Relaxed point defects in CaB2C2 (I4/mcm)

Each is one defect in a periodic cell, named by the atoms that it adds and removes. Nearby atoms may have rearranged, and its site needn't be the most stable one. Unless it was free, the lattice is the bulk crystal's, which may come from another functional.

Ca in place of one C atom (B32C31Ca17, charge +6), loosely relaxed in r2SCAN+rVV10:
80
Lattice="5.3434 5.3434 -7.3324 5.3434 5.3434 7.3324 5.3434 -5.3434 -7.3324" pbc="T T T"
C 11.534 1.811 -11.051
B 9.947 1.932 -11.019
B 8.75 -0.74 -10.948
C 8.861 0.843 -10.949
Ca 8.045 2.713 -9.213
Ca 13.32 2.699 -9.212
C 8.95 -0.904 -7.367
B 7.562 -0.478 -7.384
B 8.751 0.732 -7.36
C 7.105 0.906 -7.364
C 9.815 1.806 -7.334
B 11.417 1.923 -7.328
B 6.053 1.994 -7.317
B 9.949 3.402 -7.327
C 11.527 3.511 -7.322
C 6.197 3.571 -7.31
C 8.864 4.497 -7.339
C 14.218 4.493 -7.327
B 7.329 4.565 -7.334
B 12.621 4.588 -7.34
B 5.945 -3.834 -7.034
Ca 10.692 5.353 -5.507
Ca 5.322 0.043 -5.433
Ca 8.041 2.698 -5.448
Ca 5.289 5.19 -5.32
B 6.066 -1.948 -3.75
C 7.151 -0.857 -3.774
B 11.441 3.428 -3.773
B 9.934 7.311 -3.751
C 4.475 -1.828 -3.728
B 3.405 -0.739 -3.703
B 8.736 -0.733 -3.717
B 7.281 0.724 -3.717
C 3.547 0.846 -3.718
C 6.214 1.815 -3.727
B 4.637 1.923 -3.742
B 6.092 3.394 -3.66
C 4.497 3.516 -3.666
B 7.274 6.078 -3.693
C 8.866 6.215 -3.722
C 11.536 7.177 -3.676
C 8.87 0.851 -3.644
C 11.554 1.834 -3.613
B 9.943 1.927 -3.625
C 9.844 3.539 -3.616
C 7.166 4.489 -3.634
C 12.5 4.489 -3.588
B 8.753 4.628 -3.648
B 12.621 6.082 -3.618
Ca 3.025 2.577 -1.965
Ca 10.593 5.715 -1.978
Ca 5.366 -0.037 -1.878
Ca 7.878 2.631 -1.916
Ca 5.384 5.369 -1.879
Ca 11.075 3.093 -1.494
B 3.439 0.719 0.003
C 7.161 0.846 0.002
C 1.847 0.974 -0.018
C 4.506 1.809 0.006
B 6.108 1.92 0.009
B 4.691 3.38 0.012
C 6.252 3.511 0.015
C 8.984 4.526 -0.036
B 7.254 4.642 -0.007
B 8.736 6.121 -0.004
C 7.172 6.191 -0.003
C 9.826 7.185 0
B 9.95 8.77 0.014
B 8.712 0.685 0.089
C 9.837 1.841 0.284
B 9.489 3.277 0.298
Ca 8.023 8.02 1.829
Ca 2.719 2.648 1.895
Ca 5.368 5.365 1.878
Ca 7.86 2.616 2.015
C 4.478 3.537 3.606
B 6.064 3.421 3.666
C 7.152 4.503 3.682
B 7.297 6.08 3.684
Ca 5.309 5.214 5.418

Ca in place of one C atom (B32C31Ca17, charge +3, atomic moments summing to 0.5 μB), relaxed in r2SCAN+rVV10:
80
Lattice="5.3434 5.3434 -7.3324 5.3434 5.3434 7.3324 5.3434 -5.3434 -7.3324" pbc="T T T"
B 8.764 -0.737 -11
C 8.865 0.847 -10.975
C 11.537 1.817 -11.013
B 9.949 1.933 -10.997
Ca 8.029 2.716 -9.183
Ca 13.337 2.657 -9.186
B 7.477 -0.539 -7.643
C 8.931 -0.861 -7.363
C 7.15 0.908 -7.355
C 14.166 4.436 -7.371
B 12.57 4.557 -7.369
B 8.752 0.733 -7.329
C 9.818 1.813 -7.34
B 11.437 1.895 -7.325
B 6.082 1.989 -7.312
B 9.909 3.417 -7.325
C 11.503 3.482 -7.332
C 6.174 3.568 -7.302
C 8.825 4.536 -7.321
B 7.248 4.659 -7.308
B 5.882 -3.487 -6.923
Ca 8.019 -2.623 -5.493
Ca 5.395 -0.002 -5.488
Ca 8.018 2.693 -5.483
Ca 10.668 5.367 -5.531
Ca 5.317 5.236 -5.412
B 11.45 3.435 -3.87
B 6.077 -1.939 -3.692
C 4.484 -1.826 -3.682
C 7.16 -0.852 -3.69
B 3.415 -0.737 -3.684
B 8.747 -0.734 -3.666
B 7.284 0.733 -3.663
C 3.55 0.849 -3.705
C 6.217 1.82 -3.694
C 11.551 1.835 -3.73
B 4.639 1.922 -3.732
B 9.941 1.924 -3.699
B 6.102 3.404 -3.656
C 4.508 3.522 -3.687
C 9.846 3.534 -3.725
C 12.508 4.493 -3.685
B 8.763 4.625 -3.67
B 7.278 6.086 -3.68
B 12.626 6.094 -3.672
C 8.871 6.217 -3.705
C 11.543 7.183 -3.7
B 9.936 7.309 -3.74
C 8.872 0.853 -3.62
C 7.176 4.495 -3.631
Ca 5.327 -0.024 -1.852
Ca 3.017 2.635 -1.91
Ca 10.651 5.7 -1.916
Ca 7.928 2.647 -1.822
Ca 5.386 5.355 -1.844
Ca 11.051 3.043 -1.604
B 3.374 0.787 0.049
C 7.101 0.8 -0.041
C 4.482 1.838 0.028
B 6.068 1.91 0.003
B 4.662 3.412 0.014
C 6.242 3.504 0.018
B 7.329 4.572 0.024
C 7.202 6.152 0.019
C 9.849 7.153 0.029
B 9.927 8.742 0.009
B 8.65 0.637 0.051
C 1.753 0.974 0.072
C 8.984 4.42 0.079
B 8.798 6.04 0.054
C 9.728 1.712 0.285
B 9.876 3.215 0.413
Ca 5.366 5.345 1.843
Ca 8.039 7.998 1.802
Ca 7.91 2.645 1.914
C 4.487 3.539 3.636
B 6.076 3.43 3.665
C 7.16 4.509 3.686
B 7.296 6.09 3.655
Ca 5.322 5.25 5.506

Ca in place of one C atom (B32C31Ca17, charge +5, atomic moments summing to 0.5 μB), loosely relaxed in r2SCAN+rVV10:
80
Lattice="5.3434 5.3434 -7.3324 5.3434 5.3434 7.3324 5.3434 -5.3434 -7.3324" pbc="T T T"
C 11.535 1.812 -11.05
B 8.752 -0.741 -10.958
C 8.862 0.844 -10.959
B 9.947 1.931 -11.023
Ca 8.044 2.705 -9.203
Ca 13.327 2.693 -9.203
C 8.928 -0.88 -7.366
B 7.48 -0.531 -7.385
B 8.748 0.733 -7.359
C 7.134 0.917 -7.358
C 9.821 1.811 -7.338
B 11.423 1.932 -7.326
B 6.065 1.995 -7.315
B 9.949 3.402 -7.326
C 11.533 3.517 -7.323
C 6.193 3.569 -7.31
C 8.866 4.498 -7.337
C 14.216 4.496 -7.332
B 7.321 4.58 -7.334
B 12.618 4.599 -7.341
B 5.963 -3.798 -7.014
Ca 5.351 0.038 -5.461
Ca 8.033 2.69 -5.465
Ca 10.688 5.361 -5.513
Ca 5.296 5.192 -5.332
B 11.444 3.43 -3.811
B 6.069 -1.946 -3.738
C 4.478 -1.828 -3.724
C 7.155 -0.856 -3.738
B 3.409 -0.739 -3.697
B 8.738 -0.738 -3.699
B 7.281 0.725 -3.694
C 3.546 0.846 -3.707
C 6.213 1.815 -3.704
C 11.552 1.832 -3.671
B 4.635 1.921 -3.727
B 9.94 1.922 -3.668
B 6.094 3.395 -3.652
C 4.498 3.516 -3.662
C 9.844 3.535 -3.666
B 8.756 4.625 -3.657
B 7.276 6.08 -3.687
C 8.867 6.212 -3.71
C 11.537 7.175 -3.679
B 9.934 7.306 -3.739
C 8.871 0.85 -3.64
C 7.168 4.489 -3.632
C 12.501 4.489 -3.61
B 12.622 6.084 -3.631
Ca 5.362 -0.032 -1.872
Ca 3.007 2.603 -1.94
Ca 7.882 2.646 -1.885
Ca 5.374 5.37 -1.861
Ca 10.62 5.693 -1.941
Ca 11.025 3.016 -1.552
B 3.44 0.725 0.005
C 1.844 0.944 -0.01
C 7.162 0.854 0.002
C 4.504 1.817 0.003
B 6.099 1.928 0.007
B 4.662 3.397 0.009
C 6.233 3.521 0.012
C 8.939 4.501 -0.002
B 7.255 4.638 -0.004
B 8.741 6.107 0.009
C 7.171 6.194 0
C 9.831 7.18 0.005
B 9.947 8.77 0.012
B 8.717 0.696 0.086
C 9.843 1.829 0.296
B 9.605 3.305 0.343
Ca 8.031 8.017 1.821
Ca 2.705 2.675 1.869
Ca 5.359 5.355 1.857
Ca 7.871 2.629 1.983
C 4.479 3.533 3.62
B 6.068 3.42 3.665
C 7.154 4.502 3.68
B 7.295 6.082 3.669
Ca 5.315 5.203 5.43

C in place of one B atom (B79C81Ca40, charge +1), relaxed in r2SCAN+rVV10:
200
Lattice="10.6867 5.3434 -7.3324 -5.3434 10.6867 -7.3324 10.6867 5.3434 7.3324" pbc="T T T"
Ca 5.35 16.025 -12.823
B 7.271 11.422 -11
C 6.193 12.501 -10.995
B 4.6 12.616 -10.996
B 6.079 14.093 -10.997
C 4.487 14.21 -10.999
C 7.159 15.172 -10.996
B 8.751 15.287 -10.999
B 7.273 16.763 -10.988
C 8.867 16.88 -10.992
B 9.948 17.957 -10.991
Ca 5.336 10.686 -9.166
Ca 2.661 13.36 -9.168
Ca 8.01 13.356 -9.169
Ca 5.34 16.024 -9.163
Ca 10.691 16.021 -9.165
B 8.775 6.105 -7.333
C 9.872 7.202 -7.334
B 6.087 7.284 -7.332
B 4.596 8.757 -7.332
B 9.951 8.787 -7.333
C 0.847 8.868 -7.331
C 6.19 8.875 -7.331
C 11.582 8.912 -7.332
C -1.824 9.826 -7.331
C 3.513 9.837 -7.332
C 8.869 9.84 -7.332
B 1.921 9.954 -7.332
B 7.268 9.951 -7.332
B -1.939 11.413 -7.332
B 3.398 11.429 -7.333
B 8.742 11.423 -7.333
C 12.499 11.443 -7.332
C -3.522 11.541 -7.332
C 7.155 11.541 -7.333
C 1.802 11.556 -7.333
C -0.877 12.501 -7.333
C 4.482 12.504 -7.334
C 9.831 12.483 -7.333
B 11.411 12.545 -7.332
B 0.713 12.632 -7.333
B 6.073 12.622 -7.333
B 4.59 14.094 -7.332
B 9.961 14.074 -7.332
C 6.19 14.212 -7.331
C 11.563 14.151 -7.332
C 8.884 15.162 -7.332
B 7.282 15.283 -7.332
B 12.625 15.257 -7.332
B 8.763 16.76 -7.333
B 14.09 16.762 -7.333
C 7.17 16.874 -7.333
C 12.497 16.861 -7.333
C 9.839 17.845 -7.333
B 11.429 17.954 -7.333
B 15.293 19.445 -7.332
Ca 5.343 5.342 -5.504
Ca -2.676 8.007 -5.5
Ca 2.667 8.013 -5.505
Ca 8.012 8.024 -5.492
Ca 13.362 7.996 -5.452
Ca -0.003 10.683 -5.496
Ca 5.334 10.686 -5.498
Ca 10.667 10.69 -5.451
Ca 2.664 13.359 -5.497
Ca 8.012 13.356 -5.496
Ca 13.361 13.358 -5.475
Ca 5.338 16.024 -5.502
Ca 10.688 16.021 -5.499
Ca 16.024 16.025 -5.497
Ca 13.359 18.7 -5.499
B 6.081 3.407 -3.671
C 4.487 3.522 -3.667
C 1.815 4.486 -3.661
C 7.159 4.488 -3.672
B 3.409 4.601 -3.669
B 8.752 4.601 -3.671
B 1.93 6.08 -3.668
B 7.274 6.081 -3.673
C -1.822 6.194 -3.671
C 3.522 6.194 -3.667
C 8.867 6.195 -3.674
C 0.85 7.157 -3.666
C 6.194 7.158 -3.669
C 11.538 7.157 -3.663
B -0.745 7.275 -3.673
B 4.602 7.274 -3.673
B 9.945 7.273 -3.666
B 0.735 8.751 -3.67
B 6.078 8.751 -3.666
B 11.423 8.75 -3.661
C -0.856 8.866 -3.672
C 4.486 8.866 -3.67
C 9.83 8.866 -3.664
C 15.174 8.865 -3.667
C 1.815 9.829 -3.668
C 7.158 9.83 -3.663
C 12.502 9.829 -3.673
B 3.408 9.945 -3.671
B 8.748 9.943 -3.657
B 14.096 9.944 -3.664
B 1.931 11.422 -3.665
B 7.272 11.422 -3.664
B 12.617 11.423 -3.663
C 3.522 11.537 -3.667
C 8.865 11.537 -3.66
C 14.209 11.537 -3.663
C 0.852 12.502 -3.661
C 6.193 12.501 -3.668
C 11.536 12.5 -3.665
C 16.881 12.502 -3.662
B 4.601 12.616 -3.668
B 9.942 12.618 -3.658
B 15.288 12.617 -3.658
B 6.079 14.093 -3.669
B 11.422 14.094 -3.663
B 16.765 14.094 -3.667
C 4.487 14.209 -3.668
C 9.83 14.209 -3.661
C 15.173 14.209 -3.664
C 7.159 15.172 -3.671
C 12.502 15.172 -3.665
C 17.844 15.173 -3.671
B 8.751 15.287 -3.667
B 14.094 15.289 -3.662
B 7.273 16.763 -3.676
B 12.617 16.766 -3.667
C 8.867 16.88 -3.671
C 14.208 16.881 -3.664
C 11.538 17.845 -3.67
B 9.948 17.957 -3.673
Ca 2.674 2.652 -1.881
Ca -0.019 5.347 -1.881
Ca 5.345 5.345 -1.856
Ca 2.672 8.015 -1.857
Ca 8.012 8.007 -1.832
Ca 13.358 8.01 -1.822
Ca 5.339 10.682 -1.835
Ca 10.686 10.682 -1.823
Ca 16.031 10.686 -1.828
Ca 2.67 13.357 -1.833
Ca 8.009 13.351 -1.832
Ca 13.352 13.357 -1.827
Ca 18.697 13.367 -1.84
Ca 5.351 16.025 -1.842
Ca 10.685 16.027 -1.837
B 0.769 1.937 -0.001
B 4.528 3.395 0
C 6.134 3.547 0.001
C 3.427 4.484 0
C 8.843 4.478 0.001
C 1.901 4.573 0
B 7.24 4.607 0.001
B 3.412 6.084 0
B 8.745 6.073 0
C 7.152 6.195 0
C 4.476 7.147 0
C 9.833 7.147 -0.001
B 6.076 7.271 0
B 11.429 7.265 0
B 4.601 8.748 0.001
B 9.946 8.743 0
B 15.299 8.752 0
C 6.188 8.858 0.001
C 11.54 8.86 0.001
C 16.897 8.869 0.001
C 3.526 9.824 0.001
C 8.864 9.823 0.001
C 14.216 9.83 0.001
B 7.271 9.939 0.001
B 12.62 9.942 0.001
C 19.57 9.853 0.001
B 17.975 9.957 0
B 8.748 11.418 0
B 14.099 11.423 0
C 7.154 11.531 0
C 12.505 11.536 0
C 17.866 11.556 -0.001
C 4.48 12.505 -0.001
C 9.83 12.497 -0.001
C 15.179 12.505 -0.001
B 6.075 12.612 0
B 11.424 12.615 0
B 9.944 14.089 0.001
C 6.196 14.206 0.001
B 7.274 15.283 0.001
Ca 8.014 8.008 1.832
Ca 13.36 8.01 1.822
Ca 10.685 10.681 1.823
Ca 5.343 5.345 1.857
B 6.081 3.407 3.67
C 7.159 4.488 3.67
B 8.751 4.601 3.67
B 7.274 6.081 3.674
C 8.866 6.195 3.675
C 11.538 7.157 3.664
B 9.945 7.273 3.667
B 11.423 8.75 3.66
C 9.83 8.866 3.663
B 8.748 9.944 3.657

B in place of one C atom (B81C79Ca40, charge -1), relaxed in r2SCAN+rVV10:
200
Lattice="10.6867 5.3434 -7.3324 -5.3434 10.6867 -7.3324 10.6867 5.3434 7.3324" pbc="T T T"
B 7.275 11.425 -10.998
C 6.195 12.504 -11.001
B 4.602 12.618 -10.999
B 6.082 14.098 -11.003
C 4.489 14.21 -11
C 7.161 15.175 -10.998
B 8.753 15.288 -10.996
B 7.275 16.77 -11.002
C 8.867 16.881 -10.998
B 9.943 17.963 -11.003
Ca 5.337 10.688 -9.162
Ca 2.667 13.358 -9.162
Ca 8.007 13.352 -9.163
Ca 5.345 16.028 -9.17
Ca 10.683 16.027 -9.166
B 8.737 6.066 -7.333
C 9.808 7.137 -7.334
B 6.069 7.268 -7.333
B 4.588 8.749 -7.332
B 9.891 8.751 -7.331
C 0.859 8.859 -7.331
C 6.17 8.864 -7.331
B 11.551 8.881 -7.33
C -1.806 9.817 -7.332
C 3.517 9.833 -7.332
C 8.803 9.825 -7.331
B 1.928 9.942 -7.332
B 7.236 9.951 -7.332
B -1.939 11.415 -7.333
B 3.401 11.427 -7.332
B 8.738 11.419 -7.332
C -3.532 11.478 -7.335
C 1.807 11.534 -7.332
C 7.141 11.551 -7.332
C 12.555 11.606 -7.334
C -0.863 12.51 -7.333
C 4.475 12.507 -7.333
C 9.834 12.495 -7.334
B 0.732 12.615 -7.333
B 6.068 12.625 -7.332
B 11.439 12.639 -7.333
B 4.597 14.1 -7.332
B 9.939 14.092 -7.332
C 6.186 14.215 -7.331
C 11.529 14.226 -7.331
C 8.858 15.168 -7.332
B 7.267 15.288 -7.332
B 12.615 15.295 -7.332
B 8.749 16.762 -7.333
B 14.096 16.768 -7.332
C 7.159 16.88 -7.333
C 12.503 16.884 -7.332
C 9.828 17.839 -7.333
B 11.421 17.958 -7.332
B 15.287 19.431 -7.332
Ca 5.337 5.34 -5.498
Ca 10.682 5.35 -5.518
Ca -2.666 8.012 -5.498
Ca 2.669 8.011 -5.497
Ca 8.02 8.01 -5.517
Ca 13.351 8.023 -5.534
Ca -0.006 10.683 -5.501
Ca 5.336 10.688 -5.502
Ca 10.693 10.678 -5.534
Ca 2.669 13.358 -5.502
Ca 8.009 13.353 -5.502
Ca 13.366 13.365 -5.502
Ca 5.344 16.028 -5.494
Ca 10.682 16.027 -5.499
Ca 16.033 16.029 -5.497
Ca 13.357 18.699 -5.5
B 6.081 3.412 -3.666
C 4.489 3.525 -3.667
C 1.819 4.49 -3.682
C 7.161 4.49 -3.668
B 3.409 4.602 -3.668
B 8.754 4.604 -3.667
B 1.932 6.081 -3.667
B 7.276 6.084 -3.666
C -1.819 6.195 -3.663
C 3.526 6.197 -3.664
C 8.868 6.196 -3.66
C 0.854 7.161 -3.664
C 6.197 7.162 -3.667
C 11.539 7.16 -3.66
B -0.738 7.271 -3.658
B 4.604 7.275 -3.665
B 9.948 7.275 -3.663
B 0.739 8.753 -3.664
B 6.084 8.755 -3.67
B 11.426 8.754 -3.67
C -0.854 8.866 -3.66
C 4.49 8.869 -3.668
C 9.833 8.867 -3.66
C 15.176 8.868 -3.666
C 1.817 9.833 -3.667
C 7.161 9.833 -3.668
C 12.506 9.833 -3.653
B 3.41 9.946 -3.668
B 8.756 9.946 -3.671
B 14.096 9.946 -3.664
B 1.93 11.426 -3.667
B 7.275 11.425 -3.666
B 12.618 11.424 -3.665
C 3.523 11.54 -3.666
C 8.868 11.538 -3.667
C 14.213 11.54 -3.666
C 0.851 12.504 -3.668
C 6.195 12.504 -3.663
C 11.541 12.505 -3.668
C 16.883 12.505 -3.665
B 4.602 12.618 -3.665
B 9.949 12.615 -3.673
B 15.29 12.618 -3.667
B 6.082 14.098 -3.662
B 11.426 14.097 -3.669
B 16.771 14.098 -3.662
C 4.488 14.21 -3.665
C 9.833 14.21 -3.672
C 15.177 14.212 -3.665
C 7.161 15.175 -3.668
C 12.504 15.177 -3.667
C 17.847 15.176 -3.666
B 8.753 15.288 -3.668
B 14.097 15.29 -3.664
B 7.274 16.77 -3.661
B 12.616 16.77 -3.664
C 8.867 16.881 -3.664
C 14.21 16.883 -3.663
C 11.538 17.848 -3.664
B 9.943 17.963 -3.661
Ca 2.662 2.68 -1.798
Ca 0.008 5.334 -1.798
Ca 5.351 5.351 -1.83
Ca 2.678 8.021 -1.83
Ca 8.019 8.02 -1.838
Ca 13.355 8.011 -1.841
Ca 5.348 10.686 -1.835
Ca 10.69 10.685 -1.842
Ca 16.025 10.684 -1.834
Ca 2.668 13.356 -1.832
Ca 8.019 13.354 -1.833
Ca 13.355 13.354 -1.835
Ca 18.707 13.353 -1.814
Ca 10.683 16.027 -1.831
B 0.735 1.878 0
B 4.625 3.428 0
C 6.212 3.519 0.001
C 3.591 4.542 0.002
C 8.87 4.495 0
B 7.282 4.605 0.001
B 2.008 4.681 0.001
B 3.452 6.125 0
B 8.759 6.086 0
C 7.17 6.203 0
C 4.522 7.194 -0.002
C 9.837 7.163 -0.001
B 6.102 7.29 0
B 11.428 7.273 0
B 15.285 8.746 0.001
B 4.617 8.773 0
B 9.953 8.754 0.001
C 6.212 8.883 0.002
C 11.543 8.864 0.002
C 16.875 8.86 0.002
C 3.525 9.837 0
C 8.878 9.834 0.001
C 14.21 9.825 0
C 19.544 9.814 0
B 12.619 9.941 0
B 17.953 9.937 0
B 7.29 9.954 0.001
B 8.762 11.425 0
B 14.092 11.418 0
C 7.17 11.54 0
C 12.504 11.531 0
C 17.829 11.528 0
C 4.489 12.495 -0.001
C 9.84 12.498 -0.001
C 15.164 12.498 -0.001
B 6.083 12.607 0
B 11.429 12.61 0
B 9.956 14.089 0.001
C 6.196 14.189 0.001
B 7.282 15.255 0
Ca 5.351 5.351 1.831
Ca 8.02 8.019 1.839
Ca 13.358 8.011 1.841
Ca 10.687 10.685 1.842
B 6.081 3.412 3.665
C 7.161 4.49 3.666
B 8.754 4.604 3.667
B 7.276 6.084 3.668
C 8.868 6.196 3.663
C 11.539 7.16 3.661
B 9.948 7.275 3.664
B 11.426 8.754 3.669
C 9.833 8.867 3.661
B 8.756 9.946 3.671
Ca 10.682 5.349 5.519
